Relaxed structures from a DFT study of Si on In's site in In2O3 (Ia-3)

They can include metastable forms, forms that only their symmetry keeps from distorting, and reference structures, such as a clean host or a free molecule. Many lattices were held, and may come from another functional. Learned potentials proposed many of the starting structures, and made any amorphous part.

A supercell with the defect (31 In, 48 O and 1 Si atoms, charge +1), relaxed in r2SCAN:
80
Lattice="0 10.157 0 0 0 -10.157 -10.157 0 0" pbc="T T T"
In -7.602 2.88 -10.136
In -7.626 7.954 -10.135
O -6.495 1.343 -9.178
O -3.624 3.755 -9.183
O -1.428 8.806 -9.194
O -8.75 6.422 -9.108
O -0.968 1.456 -8.804
O -1.358 6.028 -8.775
O -4.115 6.507 -8.805
O -6.058 8.741 -8.815
O -3.736 0.979 -8.74
O -9.203 3.656 -8.749
O -6.432 4.111 -8.703
O -8.833 9.184 -8.702
In -5.056 2.548 -7.954
In -0.033 7.589 -7.936
In -7.281 0.022 -7.61
In -2.198 0.022 -7.634
In -8.022 5.042 -7.563
In -2.858 5.112 -7.588
In -5.099 7.634 -7.277
In -0.037 2.595 -7.213
O -8.813 1.05 -6.487
O -6.485 6.033 -6.502
O -3.726 9.194 -6.506
O -6.051 1.456 -6.402
O -4.031 3.671 -6.422
O -0.949 8.775 -6.437
O -1.211 4.357 -6.296
O -9.436 6.296 -6.29
O -1.422 1.408 -6.033
O -3.697 6.437 -6.028
O -6.533 8.804 -6.047
O -8.94 3.867 -5.798
In -5.079 0 -5.078
In 0 0 -5.079
In -5.078 5.079 -5.079
Si 0 5.079 -5.078
In -7.672 7.213 -5.115
In -2.51 7.937 -5.112
In -7.647 2.221 -5.045
In -2.485 2.944 -5.042
O -1.217 6.29 -4.359
O -3.624 1.353 -4.11
O -6.46 3.721 -4.129
O -8.735 8.749 -4.124
O -0.721 3.862 -3.867
O -8.946 5.8 -3.861
O -4.106 8.702 -3.755
O -6.431 0.964 -3.651
O -9.208 1.382 -3.721
O -3.672 4.125 -3.656
O -6.126 6.486 -3.735
O -1.344 9.108 -3.67
In -5.058 2.523 -2.879
In -10.121 7.563 -2.944
In -7.299 5.046 -2.568
In -2.135 5.115 -2.594
In -7.959 10.136 -2.523
In -2.876 10.135 -2.547
In -10.124 2.568 -2.221
In -5.101 7.61 -2.203
O -1.324 0.974 -1.455
O -3.725 6.046 -1.454
O -6.042 3.651 -1.352
O -8.799 4.129 -1.382
O -0.954 6.501 -1.408
O -9.189 8.702 -1.353
O -6.421 9.178 -1.417
O -4.099 1.417 -1.342
O -8.73 1.351 -0.963
O -1.407 3.735 -1.049
O -6.533 6.402 -0.974
O -3.662 8.815 -0.979
In -5.079 0 0
In 0 0 0
In -2.531 2.204 -0.022
In -5.079 5.079 0
In 0 5.079 0
In -2.555 7.277 -0.021

A supercell with the defect (31 In, 48 O and 1 Si atoms, charge +1), relaxed in HSE06:
80
Lattice="0 10.157 0 0 0 -10.157 -10.157 0 0" pbc="T T T"
In -7.6 2.878 -10.133
In -7.627 7.952 -10.136
O -6.495 1.341 -9.171
O -3.624 3.757 -9.178
O -1.43 8.809 -9.192
O -8.758 6.423 -9.11
O -0.974 1.455 -8.804
O -1.361 6.036 -8.78
O -4.113 6.508 -8.808
O -6.065 8.742 -8.816
O -3.738 0.987 -8.741
O -9.197 3.659 -8.742
O -6.432 4.105 -8.702
O -8.835 9.179 -8.702
In -5.058 2.549 -7.952
In -0.038 7.592 -7.938
In -7.284 0.021 -7.609
In -2.202 0.024 -7.636
In -8.026 5.048 -7.565
In -2.86 5.117 -7.591
In -5.103 7.636 -7.28
In -0.031 2.592 -7.21
O -8.812 1.047 -6.477
O -6.493 6.038 -6.498
O -3.729 9.191 -6.508
O -6.057 1.455 -6.401
O -4.032 3.68 -6.423
O -0.957 8.78 -6.439
O -1.214 4.354 -6.296
O -9.433 6.295 -6.292
O -6.534 8.804 -6.053
O -1.42 1.414 -6.039
O -3.701 6.439 -6.035
O -8.94 3.865 -5.802
In -5.079 0 -5.079
In 0 0 -5.078
In -5.079 5.079 -5.079
Si 0 5.079 -5.078
In -7.67 7.211 -5.109
In -2.513 7.939 -5.117
In -7.644 2.218 -5.04
In -2.487 2.947 -5.048
O -1.217 6.292 -4.355
O -3.623 1.354 -4.104
O -6.456 3.718 -4.122
O -8.737 8.743 -4.118
O -0.724 3.863 -3.865
O -8.943 5.803 -3.861
O -4.1 8.703 -3.756
O -9.2 1.377 -3.718
O -3.664 4.119 -3.659
O -6.125 6.477 -3.734
O -1.345 9.11 -3.68
O -6.428 0.966 -3.649
In -5.055 2.521 -2.877
In -10.126 7.565 -2.947
In -7.297 5.041 -2.566
In -2.132 5.109 -2.592
In -7.956 10.133 -2.521
In -2.873 10.137 -2.548
In -10.119 2.566 -2.218
In -5.099 7.609 -2.205
O -1.322 0.979 -1.455
O -3.725 6.052 -1.455
O -8.796 4.122 -1.377
O -0.96 6.499 -1.415
O -9.183 8.702 -1.353
O -6.419 9.171 -1.416
O -4.092 1.416 -1.341
O -6.044 3.649 -1.349
O -8.727 1.349 -0.965
O -1.399 3.734 -1.047
O -6.533 6.401 -0.979
O -3.663 8.817 -0.986
In -5.079 0 0
In 0 0 0
In -2.531 2.206 -0.021
In -5.079 5.079 0
In 0 5.079 0
In -2.558 7.28 -0.024

A supercell with the defect (31 In, 48 O and 1 Si atoms, charge +1), relaxed in PBEsol:
80
Lattice="0 10.157 0 0 0 -10.157 -10.157 0 0" pbc="T T T"
In -7.601 2.88 -10.135
In -7.627 7.953 -10.135
O -6.493 1.343 -9.174
O -3.625 3.755 -9.18
O -1.428 8.807 -9.193
O -8.753 6.422 -9.109
O -0.969 1.454 -8.804
O -9.201 3.656 -8.75
O -1.359 6.033 -8.777
O -4.114 6.506 -8.807
O -6.062 8.744 -8.814
O -3.736 0.984 -8.743
O -6.432 4.11 -8.703
O -8.834 9.181 -8.703
In -5.057 2.549 -7.954
In -0.035 7.591 -7.939
In -7.282 0.022 -7.609
In -2.199 0.023 -7.635
In -8.024 5.043 -7.563
In -2.861 5.113 -7.591
In -5.101 7.635 -7.278
In -0.036 2.594 -7.212
O -8.814 1.047 -6.483
O -6.485 6.035 -6.501
O -3.728 9.192 -6.505
O -6.055 1.454 -6.402
O -4.032 3.675 -6.421
O -0.954 8.777 -6.438
O -1.214 4.354 -6.3
O -9.434 6.298 -6.292
O -1.422 1.407 -6.035
O -3.698 6.438 -6.033
O -6.533 8.804 -6.049
O -8.936 3.866 -5.801
In -5.079 0 -5.079
In 0 0 -5.078
In -5.079 5.079 -5.079
Si 0 5.079 -5.079
In -7.672 7.212 -5.114
In -2.512 7.94 -5.113
In -7.645 2.218 -5.044
In -2.485 2.945 -5.043
O -1.221 6.292 -4.356
O -3.624 1.354 -4.109
O -6.459 3.72 -4.124
O -8.735 8.751 -4.122
O -0.723 3.859 -3.865
O -8.944 5.804 -3.857
O -4.102 8.703 -3.755
O -6.429 0.965 -3.652
O -9.203 1.38 -3.719
O -3.672 4.122 -3.656
O -6.125 6.483 -3.736
O -1.343 9.11 -3.674
In -5.056 2.522 -2.879
In -10.121 7.563 -2.945
In -7.297 5.045 -2.566
In -2.133 5.114 -2.594
In -7.958 10.135 -2.522
In -2.875 10.136 -2.548
In -10.122 2.567 -2.218
In -5.1 7.609 -2.203
O -1.323 0.977 -1.454
O -3.725 6.048 -1.454
O -6.043 3.651 -1.351
O -8.798 4.125 -1.379
O -0.956 6.501 -1.407
O -9.188 8.703 -1.353
O -6.421 9.173 -1.414
O -4.095 1.413 -1.343
O -8.729 1.35 -0.964
O -1.404 3.736 -1.048
O -6.532 6.402 -0.977
O -3.664 8.814 -0.983
In -5.078 0 0
In 0 0 0
In -2.53 2.204 -0.022
In -5.079 5.079 0
In 0 5.079 0
In -2.556 7.277 -0.022

A supercell with the defect (31 In, 48 O and 1 Si atoms, charge +1), relaxed in RPBE:
80
Lattice="0 10.157 0 0 0 -10.157 -10.157 0 0" pbc="T T T"
In -7.601 2.881 -10.135
In -7.627 7.952 -10.133
O -6.503 1.338 -9.178
O -3.611 3.762 -9.182
O -1.437 8.812 -9.196
O -8.738 6.413 -9.109
O -0.965 1.467 -8.811
O -9.204 3.644 -8.758
O -1.353 6.028 -8.767
O -4.117 6.515 -8.812
O -6.058 8.734 -8.819
O -3.741 0.98 -8.733
O -6.425 4.114 -8.69
O -8.841 9.183 -8.69
In -5.055 2.549 -7.953
In -0.031 7.588 -7.937
In -7.283 0.023 -7.609
In -2.198 0.022 -7.634
In -8.023 5.034 -7.559
In -2.859 5.109 -7.588
In -5.1 7.634 -7.276
In -0.045 2.598 -7.212
O -8.822 1.048 -6.497
O -6.477 6.031 -6.513
O -3.733 9.195 -6.514
O -6.052 1.468 -6.395
O -4.031 3.66 -6.412
O -0.949 8.767 -6.432
O -1.203 4.361 -6.31
O -9.44 6.308 -6.282
O -1.434 1.399 -6.032
O -3.688 6.432 -6.028
O -6.545 8.81 -6.044
O -8.925 3.875 -5.795
In -5.078 0 -5.078
In 0 0 -5.078
In -5.078 5.079 -5.078
Si 0 5.078 -5.078
In -7.676 7.213 -5.123
In -2.509 7.937 -5.109
In -7.648 2.22 -5.048
In -2.48 2.945 -5.034
O -1.231 6.282 -4.362
O -3.612 1.347 -4.113
O -6.469 3.726 -4.129
O -8.722 8.759 -4.126
O -0.717 3.849 -3.875
O -8.953 5.797 -3.847
O -4.105 8.69 -3.762
O -9.208 1.39 -3.725
O -6.126 6.497 -3.745
O -1.335 9.109 -3.66
O -6.424 0.962 -3.642
O -3.68 4.126 -3.644
In -5.056 2.523 -2.881
In -10.112 7.559 -2.946
In -7.298 5.048 -2.569
In -2.133 5.123 -2.598
In -7.959 10.135 -2.523
In -2.874 10.134 -2.548
In -10.126 2.569 -2.22
In -5.102 7.609 -2.204
O -1.316 0.974 -1.467
O -3.731 6.043 -1.467
O -8.804 4.129 -1.39
O -0.952 6.514 -1.399
O -6.416 9.178 -1.424
O -4.099 1.424 -1.338
O -6.04 3.642 -1.345
O -9.192 8.691 -1.346
O -8.72 1.345 -0.961
O -1.418 3.744 -1.048
O -6.545 6.395 -0.975
O -3.654 8.819 -0.979
In -5.078 0 0
In 0 0 0
In -2.53 2.205 -0.024
In -5.078 5.079 0
In 0 5.079 0
In -2.555 7.276 -0.022
